Relaxed point defects in GaTaO4 (P2/c)

Each is one defect in a periodic cell, named by the atoms that it adds and removes. Nearby atoms may have rearranged, and its site needn't be the most stable one. Unless it was free, the lattice is the bulk crystal's, which may come from another functional.

Hf in place of one Ga atom (Ga15HfO64Ta16, charge +1), loosely relaxed in r2SCAN:
96
Lattice="9.1893 -5.5744 -0.0019 -9.1893 -5.5744 0.0019 0.0904 -5.5744 -9.9317" pbc="T T T"
O -1.218 -14.521 -9.586
O 3.644 -11.76 -9.555
O -0.974 -6.237 -9.562
O -5.57 -11.773 -9.526
O -0.974 -11.777 -9.543
O -5.756 -8.983 -9.522
O -1.163 -9.006 -9.539
O 3.436 -8.993 -9.537
Hf 0.079 -15.754 -8.691
Ta -2.263 -12.893 -8.705
Ta 2.421 -12.891 -8.678
Ga -4.525 -10.237 -8.685
Ga 0.079 -10.249 -8.691
Ga 4.684 -10.237 -8.697
Ta -2.236 -7.393 -8.689
Ta 2.394 -7.393 -8.694
O 5.729 -11.774 -7.856
O 5.915 -8.983 -7.86
O 1.377 -14.522 -7.796
O -3.485 -11.761 -7.827
O 1.133 -11.776 -7.839
O -3.276 -8.993 -7.845
O 1.321 -9.006 -7.842
O 1.131 -6.237 -7.822
O -1.167 -13.33 -7.093
O -5.589 -10.513 -7.051
O -0.995 -10.534 -7.059
O 3.611 -10.527 -7.068
O -1.176 -7.743 -7.053
O -5.747 -7.725 -7.041
O 3.419 -7.739 -7.045
O -1.035 -4.982 -7.009
Ga 0.056 -12.062 -6.213
Ta -2.232 -9.372 -6.198
Ta 2.357 -9.381 -6.205
Ta 6.911 -9.334 -6.188
Ga -4.526 -6.471 -6.208
Ga 0.057 -6.516 -6.177
Ga 4.638 -6.475 -6.203
Ta -6.786 -9.356 -6.139
O 1.309 -13.307 -5.361
O -3.496 -10.523 -5.359
O 1.101 -10.526 -5.358
O 5.691 -10.519 -5.359
O -3.29 -7.724 -5.375
O 1.296 -7.746 -5.359
O 5.888 -7.728 -5.37
O 1.107 -4.947 -5.368
O -1.014 -11.781 -4.579
O -1.206 -8.989 -4.562
O 3.391 -8.989 -4.564
O -5.605 -6.193 -4.573
O -1 -6.196 -4.563
O 3.576 -6.194 -4.575
O -1.202 -3.41 -4.576
O -5.773 -8.976 -4.536
Ga -4.561 -10.264 -3.725
Ga 0.032 -10.239 -3.725
Ga 4.628 -10.239 -3.726
Ta 2.324 -7.36 -3.731
Ta 6.933 -7.357 -3.72
Ta -6.856 -7.336 -3.713
Ta -2.265 -7.336 -3.736
Ga 0.037 -4.665 -3.725
O 1.069 -11.771 -2.887
O -3.349 -8.975 -2.913
O 1.27 -8.984 -2.874
O 5.867 -8.988 -2.889
O -3.516 -6.191 -2.875
O 1.084 -6.205 -2.872
O 5.683 -6.192 -2.876
O 1.274 -3.414 -2.888
O -1.041 -10.521 -2.086
O -5.832 -7.725 -2.075
O -1.241 -7.731 -2.091
O 3.371 -7.728 -2.082
O -1.034 -4.952 -2.094
O -5.624 -4.945 -2.092
O 3.563 -4.949 -2.093
O -1.228 -2.171 -2.092
Ta -2.334 -9.355 -1.309
Ta 2.346 -9.334 -1.265
Ta 2.301 -3.798 -1.251
Ga 0.013 -0.94 -1.273
Ga -4.596 -6.471 -1.241
Ga 0.011 -6.489 -1.238
Ga 4.619 -6.475 -1.249
Ta -2.289 -3.806 -1.245
O 1.102 -10.554 -0.443
O 1.236 -7.754 -0.36
O -3.374 -7.724 -0.409
O 5.838 -7.739 -0.409
O -3.544 -4.952 -0.384
O 1.061 -4.959 -0.393
O 5.656 -4.938 -0.402
O 1.244 -2.169 -0.398

Hf in place of one Ga atom (Ga15HfO64Ta16, charge +1), relaxed in HSE06:
96
Lattice="9.1893 -5.5744 -0.0019 -9.1893 -5.5744 0.0019 0.0904 -5.5744 -9.9317" pbc="T T T"
O -1.218 -14.528 -9.582
O -0.969 -6.241 -9.553
O -5.572 -11.784 -9.522
O -0.973 -11.786 -9.539
O 3.644 -11.77 -9.55
O -5.762 -8.984 -9.522
O -1.17 -9.007 -9.54
O 3.428 -8.995 -9.535
Hf 0.078 -15.761 -8.691
Ta -2.259 -12.9 -8.706
Ta 2.418 -12.899 -8.677
Ga -4.526 -10.237 -8.687
Ga 0.079 -10.249 -8.691
Ga 4.686 -10.237 -8.695
Ta -2.237 -7.397 -8.687
Ta 2.395 -7.397 -8.696
O 5.73 -11.784 -7.86
O 5.922 -8.984 -7.86
O 1.376 -14.527 -7.801
O -3.486 -11.771 -7.832
O 1.133 -11.786 -7.842
O -3.269 -8.995 -7.847
O 1.328 -9.007 -7.841
O 1.127 -6.24 -7.83
O -1.175 -13.327 -7.092
O -0.994 -10.523 -7.054
O 3.612 -10.517 -7.064
O -1.183 -7.742 -7.053
O -5.588 -10.503 -7.048
O -5.755 -7.721 -7.041
O 3.41 -7.737 -7.046
O -1.029 -4.969 -7.008
Ga 0.056 -12.062 -6.213
Ta -2.232 -9.369 -6.198
Ta 2.358 -9.379 -6.205
Ta 6.912 -9.33 -6.19
Ga -4.526 -6.472 -6.208
Ga 0.057 -6.519 -6.177
Ga 4.636 -6.473 -6.204
Ta -6.789 -9.353 -6.142
O 1.316 -13.304 -5.36
O -3.496 -10.513 -5.363
O 1.101 -10.516 -5.36
O 5.689 -10.509 -5.364
O -3.282 -7.722 -5.375
O 1.304 -7.743 -5.36
O 5.894 -7.726 -5.373
O 1.108 -4.937 -5.371
O -1.014 -11.791 -4.576
O -1.213 -8.99 -4.563
O 3.384 -8.99 -4.564
O -5.605 -6.203 -4.568
O -0.998 -6.206 -4.56
O 3.577 -6.203 -4.572
O -1.211 -3.412 -4.575
O -5.781 -8.979 -4.537
Ga -4.561 -10.265 -3.724
Ga 0.032 -10.238 -3.724
Ga 4.629 -10.239 -3.726
Ta 2.325 -7.361 -3.731
Ta 6.932 -7.36 -3.721
Ta -6.855 -7.339 -3.714
Ta -2.267 -7.339 -3.735
Ga 0.037 -4.664 -3.726
O 1.067 -11.78 -2.89
O -3.341 -8.978 -2.911
O 1.279 -8.986 -2.875
O 5.874 -8.989 -2.888
O -3.515 -6.201 -2.88
O 1.083 -6.216 -2.874
O 5.682 -6.202 -2.88
O 1.281 -3.416 -2.888
O -1.041 -10.511 -2.082
O -5.84 -7.723 -2.075
O -1.248 -7.729 -2.091
O 3.364 -7.726 -2.081
O -5.622 -4.935 -2.088
O -1.033 -4.942 -2.092
O 3.563 -4.939 -2.088
O -1.235 -2.169 -2.092
Ta -2.332 -9.353 -1.307
Ta 2.345 -9.33 -1.262
Ta 2.3 -3.795 -1.252
Ga 0.011 -0.944 -1.274
Ga -4.596 -6.472 -1.241
Ga 0.012 -6.488 -1.237
Ga 4.621 -6.473 -1.248
Ta -2.29 -3.804 -1.245
O 1.095 -10.542 -0.443
O 1.244 -7.752 -0.359
O -3.366 -7.721 -0.409
O 5.848 -7.736 -0.407
O -3.544 -4.942 -0.388
O 1.061 -4.948 -0.397
O 5.655 -4.927 -0.404
O 1.251 -2.167 -0.398

Hf in place of one Ga atom (Ga15HfO64Ta16, atomic moments summing to 0.8 μB), loosely relaxed in HSE06:
96
Lattice="9.1893 -5.5744 -0.0019 -9.1893 -5.5744 0.0019 0.0904 -5.5744 -9.9317" pbc="T T T"
O -1.201 -14.523 -9.605
O 3.654 -11.768 -9.558
O -0.974 -6.235 -9.55
O -5.575 -11.777 -9.532
O -0.972 -11.807 -9.522
O -5.764 -8.979 -9.526
O -1.17 -9.008 -9.527
O 3.434 -8.989 -9.529
Ta -2.286 -12.928 -8.695
Ta 2.436 -12.897 -8.679
Ga 0.067 -10.263 -8.695
Ga -4.515 -10.222 -8.709
Ga 4.711 -10.226 -8.691
Ta -2.239 -7.387 -8.681
Ta 2.382 -7.382 -8.713
Hf 0.045 -15.752 -8.649
O -3.493 -11.752 -7.863
O 5.726 -11.782 -7.856
O 1.316 -9.007 -7.855
O 5.938 -8.982 -7.896
O 1.379 -14.522 -7.799
O 1.144 -11.784 -7.843
O -3.27 -8.988 -7.847
O 1.121 -6.24 -7.838
O -1.169 -13.318 -7.079
O -5.595 -10.487 -7.07
O -0.993 -10.522 -7.052
O 3.612 -10.503 -7.064
O 3.384 -7.729 -7.062
O -5.745 -7.707 -7.04
O -1.183 -7.741 -7.05
O -1.03 -4.963 -6.997
Ga 0.07 -12.059 -6.219
Ta -2.233 -9.366 -6.202
Ta 2.349 -9.363 -6.223
Ga 0.035 -6.483 -6.181
Ga -4.516 -6.447 -6.202
Ga 4.59 -6.434 -6.239
Ta -6.787 -9.341 -6.138
Ta 6.902 -9.244 -6.098
O 1.329 -13.304 -5.357
O -3.509 -10.493 -5.382
O 1.104 -10.509 -5.367
O -3.278 -7.711 -5.377
O 1.291 -7.736 -5.365
O 5.791 -7.66 -5.43
O 1.134 -4.943 -5.37
O 5.679 -10.492 -5.346
O -1.002 -11.807 -4.595
O -1.216 -8.999 -4.562
O 3.371 -8.99 -4.568
O -5.607 -6.208 -4.563
O 3.547 -6.19 -4.576
O -5.77 -8.987 -4.533
O -0.988 -6.222 -4.542
O -1.114 -3.461 -4.503
Ta 6.943 -7.448 -3.813
Ga -4.532 -10.307 -3.718
Ga 0.025 -10.261 -3.734
Ga 4.615 -10.244 -3.723
Ta -6.843 -7.353 -3.698
Ta 2.328 -7.371 -3.736
Ta -2.27 -7.342 -3.735
Ga 0.079 -4.701 -3.694
O 1.069 -11.793 -2.89
O -3.338 -8.98 -2.915
O 1.271 -8.998 -2.875
O 5.87 -9.008 -2.901
O -3.517 -6.205 -2.882
O 1.088 -6.23 -2.856
O 5.689 -6.22 -2.891
O 1.307 -3.423 -2.872
O -1.034 -10.508 -2.089
O -5.826 -7.722 -2.065
O -1.246 -7.734 -2.095
O 3.359 -7.734 -2.088
O -1.024 -4.957 -2.061
O -5.634 -4.936 -2.088
O 3.571 -4.942 -2.083
O -1.253 -2.164 -2.058
Ta -2.326 -9.361 -1.313
Ta 2.323 -9.34 -1.257
Ga 4.65 -6.484 -1.276
Ta -2.266 -3.776 -1.257
Ga -0.011 -0.945 -1.276
Ga -4.584 -6.458 -1.24
Ga -0.001 -6.499 -1.217
Ta 2.319 -3.807 -1.237
O 1.085 -10.543 -0.431
O 1.25 -7.752 -0.361
O -3.364 -7.717 -0.421
O 5.84 -7.738 -0.389
O 1.067 -4.953 -0.389
O -3.545 -4.921 -0.406
O 5.664 -4.927 -0.406
O 1.246 -2.172 -0.406

One Ta vacancy (Ga16O64Ta15, net moment 1 μB), relaxed in r2SCAN:
95
Lattice="9.1893 -5.5744 -0.0019 -18.3786 0 0.0038 0.0904 5.5744 -9.9317" pbc="T T T"
O -1.19 2.217 -9.554
O -10.414 2.144 -9.516
O -5.642 2.052 -9.495
O 3.436 2.089 -9.512
O -14.728 4.888 -9.496
O -1.01 4.94 -9.537
O -10.065 4.966 -9.462
Ga 0.034 1.029 -8.773
Ga -9.155 0.873 -8.714
Ta -16.015 3.787 -8.682
Ta -11.381 3.83 -8.688
Ta -2.267 3.809 -8.681
Ga -4.5 0.885 -8.64
Ga 4.759 1.08 -8.606
O -6.538 4.216 -8.139
O 1.506 -0.913 -7.85
O 5.592 -0.616 -7.916
O 1.326 2.089 -7.852
O -8.102 -0.707 -7.823
O -3.443 -0.617 -7.806
O -8.007 1.994 -7.771
O -12.422 2.232 -7.788
O -3.235 2.151 -7.836
O -0.879 0.607 -7.074
O 3.641 0.702 -7.055
O -14.966 3.425 -7.051
O -1.203 3.43 -7.056
O -10.253 0.59 -7.046
O -5.588 0.645 -7.017
O -10.328 3.446 -7.028
O -5.853 3.533 -7.019
Ta -6.965 1.771 -6.293
Ga -9.144 -0.912 -6.184
Ga -4.565 -0.884 -6.178
Ga 4.693 -0.803 -6.173
Ta -11.391 1.802 -6.154
Ta -2.191 1.766 -6.207
Ta 2.359 1.82 -6.176
Ga 0.012 -0.924 -6.083
O -7.886 -2.159 -5.364
O 1.267 -2.165 -5.351
O 5.892 -2.145 -5.391
O 1.128 0.592 -5.394
O -3.48 0.665 -5.375
O -3.267 -2.122 -5.35
O -8.109 0.597 -5.339
O -12.67 0.669 -5.331
O 3.587 -0.617 -4.574
O -14.955 2.169 -4.574
O -5.824 2.184 -4.586
O -1.192 2.159 -4.568
O -5.597 -0.655 -4.537
O -10.217 -0.637 -4.548
O -1.018 -0.576 -4.529
O -10.358 2.167 -4.535
Ga -4.617 0.938 -3.783
Ta -11.485 -1.784 -3.716
Ta -6.879 -1.831 -3.66
Ta -2.234 -1.781 -3.714
Ta 2.358 -1.795 -3.729
Ga -9.136 0.87 -3.696
Ga 0.093 0.937 -3.674
Ga -13.822 0.922 -3.64
O -7.853 -3.425 -2.929
O -3.319 -3.391 -2.877
O 1.279 -3.441 -2.874
O 5.83 -3.417 -2.887
O 1.063 -0.665 -2.893
O -12.711 -0.616 -2.872
O -8.118 -0.626 -2.874
O -3.458 -0.561 -2.937
O -10.476 -2.158 -2.065
O 3.362 -2.162 -2.071
O -1.23 -2.127 -2.063
O -1.039 0.678 -2.058
O -5.78 -2.094 -2.037
O -10.212 0.631 -2.049
O -5.624 0.598 -2.047
O -14.837 0.669 -2.048
Ga -4.455 -0.902 -1.399
Ta -2.301 -3.798 -1.26
Ta 2.309 -3.791 -1.251
Ta 6.868 -3.769 -1.243
Ga -9.139 -0.937 -1.207
Ga 0.047 -0.877 -1.233
Ga -13.833 -0.818 -1.239
Ta -6.896 -3.626 -0.979
O -8.013 -2.212 -0.527
O -8.134 -4.999 -0.355
O -3.473 -4.965 -0.363
O 5.548 -4.965 -0.368
O 1.092 -4.948 -0.356
O 1.248 -2.188 -0.388
O -12.537 -2.124 -0.367
O -3.384 -2.128 -0.403
